Relaxed crystal structures

Mg3MnH7 (P63/mmc), relaxed in r2SCAN:
{"group": "P6_3/mmc", "cell": {"a": 4.645, "c": 10.197}, "sites": [["Mg", "2b", 0, 0, 0.25], ["Mg", "4f", "1/3", "2/3", 0.0654], ["Mn", "2a", 0, 0, 0], ["H", "2c", "1/3", "2/3", 0.25], ["H", "12k", 0.1633, 0.3266, 0.5932]]}

MgZr2H6 (R-3m), relaxed in r2SCAN:
{"group": "R-3m", "cell": {"a": 3.347, "c": 25.044}, "sites": [["Mg", "3a", 0, 0, 0], ["Zr", "6c", 0, 0, 0.2254], ["H", "6c", 0, 0, 0.1395], ["H", "6c", 0, 0, 0.3048], ["H", "6c", 0, 0, 0.4155]]}

MgNb2H6 (R-3m), relaxed in r2SCAN:
{"group": "R-3m", "cell": {"a": 3.279, "c": 22.934}, "sites": [["Mg", "3a", 0, 0, 0], ["Nb", "6c", 0, 0, 0.2204], ["H", "6c", 0, 0, 0.137], ["H", "6c", 0, 0, 0.3028], ["H", "6c", 0, 0, 0.4203]]}

MgTa3H6 (P-3m1), relaxed in r2SCAN:
{"group": "P-3m1", "cell": {"a": 3.178, "c": 10.134}, "sites": [["Mg", "1a", 0, 0, 0], ["Ta", "2d", "1/3", "2/3", 0.2546], ["Ta", "1b", 0, 0, 0.5], ["H", "2d", "1/3", "2/3", 0.0705], ["H", "2d", "2/3", "1/3", 0.1933], ["H", "2d", "1/3", "2/3", 0.4438]]}

MgTa3H5 (Cm), relaxed in r2SCAN:
{"group": "Cm", "cell": {"a": 5.09, "b": 3.355, "c": 10.067, "beta": 98.18}, "sites": [["Mg", "2a", 0, 0, 0], ["Ta", "2a", 0.4133, 0, 0.2644], ["Ta", "2a", -0.0054, 0, 0.5056], ["Ta", "2a", 0.5801, 0, 0.7377], ["H", "2a", 0.3629, 0, 0.0754], ["H", "2a", 0.6361, 0, 0.9278], ["H", "2a", 0.7445, 0, 0.1945], ["H", "2a", 0.2502, 0, 0.8078], ["H", "2a", 0.3407, 0, 0.4476]]}

MgW3H5 (R3m), relaxed in r2SCAN:
{"group": "R3m", "cell": {"a": 3.04, "c": 28.876}, "sites": [["Mg", "3a", 0, 0, 0], ["W", "3a", 0, 0, 0.1649], ["W", "3a", 0, 0, 0.4228], ["W", "3a", 0, 0, 0.5759], ["H", "3a", 0, 0, 0.2679], ["H", "3a", 0, 0, 0.3587], ["H", "3a", 0, 0, 0.6397], ["H", "3a", 0, 0, 0.7339], ["H", "3a", 0, 0, 0.8674]]}

MgW3H2 (C2/m), relaxed in r2SCAN:
{"group": "C2/m", "cell": {"a": 4.644, "b": 3.177, "c": 9.652, "beta": 98.11}, "sites": [["Mg", "2a", 0, 0, 0], ["W", "2c", 0, 0, 0.5], ["W", "4i", 0.4336, 0, 0.2713], ["H", "4i", 0.3832, 0, 0.0848]]}

MgTa4H6 (P-1), relaxed in r2SCAN:
{"group": "P-1", "cell": {"a": 3.04, "b": 3.038, "c": 12.317, "alpha": 86.44, "beta": 86.5, "gamma": 67.91}, "sites": [["Mg", "1a", 0, 0, 0], ["Ta", "2i", 0.3016, 0.3109, 0.2135], ["Ta", "2i", 0.7661, 0.7678, 0.4097], ["H", "2i", 0.3326, 0.3346, 0.0597], ["H", "2i", 0.6689, 0.6696, 0.1539], ["H", "2i", 0.7923, 0.2779, 0.3129]]}

Mg2Ta7H11 (C2/m), relaxed in r2SCAN:
{"group": "C2/m", "cell": {"a": 5.027, "b": 3.424, "c": 22.259, "beta": 96.54}, "sites": [["Mg", "4i", 0.3655, 0, 0.0588], ["Ta", "4i", 0.7948, 0, 0.1711], ["Ta", "4i", 0.3589, 0, 0.2791], ["Ta", "4i", 0.9262, 0, 0.3883], ["Ta", "2d", 0, 0.5, 0.5], ["H", "2a", 0, 0, 0], ["H", "4i", 0.7482, 0, 0.0844], ["H", "4i", 0.1346, 0, 0.1394], ["H", "4i", 0.7159, 0, 0.2537], ["H", "4i", 0.2802, 0, 0.3624], ["H", "4i", 0.844, 0, 0.4704]]}

MgTa2H4 (C2/m), relaxed in r2SCAN:
{"group": "C2/m", "cell": {"a": 5.153, "b": 3.304, "c": 7.714, "beta": 98.31}, "sites": [["Mg", "2a", 0, 0, 0], ["Ta", "4i", 0.7312, 0, 0.3474], ["H", "4i", 0.6809, 0, 0.0974], ["H", "4i", 0.3664, 0, 0.2561]]}

Mg2Ta7H11 (Cm), relaxed in r2SCAN:
{"group": "Cm", "cell": {"a": 5.074, "b": 3.362, "c": 22.271, "beta": 91.33}, "sites": [["Mg", "2a", 0.354, 0, 0.118], ["Mg", "2a", 0.6597, 0, 0.8803], ["Ta", "2a", 0.007, 0, -0.001], ["Ta", "2a", 0.707, 0, 0.2344], ["Ta", "2a", 0.2289, 0, 0.3426], ["Ta", "2a", 0.7487, 0, 0.4446], ["Ta", "2a", 0.2599, 0, 0.5522], ["Ta", "2a", 0.7845, 0, 0.6558], ["Ta", "2a", 0.3067, 0, 0.7636], ["H", "2a", 0.6611, 0, 0.0332], ["H", "2a", 0.0092, 0, 0.0843], ["H", "2a", 0.7023, 0, 0.1496], ["H", "2a", 0.0546, 0, 0.2031], ["H", "2a", 0.5884, 0, 0.3159], ["H", "2a", 0.6148, 0, 0.5246], ["H", "2a", 0.4243, 0, 0.6819], ["H", "2a", 0.9586, 0, 0.795], ["H", "2a", 0.3116, 0, 0.8484], ["H", "2a", 1.0047, 0, 0.9137], ["H", "2a", 0.3529, 0, 0.9649]]}

Mg2Ta7H11 (C2), relaxed in r2SCAN:
{"group": "C2", "cell": {"a": 5.059, "b": 3.385, "c": 22.149, "beta": 91.86}, "sites": [["Mg", "4c", 0.3532, 0, 0.1187], ["Ta", "2a", 0, -0.0016, 0], ["Ta", "4c", 0.7159, 0.0043, 0.2368], ["Ta", "4c", 0.2282, 0.0012, 0.3455], ["Ta", "4c", 0.7423, 0.0007, 0.4456], ["H", "4c", 0.6546, -0.0015, 0.0343], ["H", "4c", 0.0054, -0.001, 0.0858], ["H", "4c", 0.7025, 0.0004, 0.1515], ["H", "4c", 0.0628, 0.0005, 0.2038], ["H", "4c", 0.471, 0.243, 0.2917], ["H", "2b", 0, 0.7507, 0.5]]}
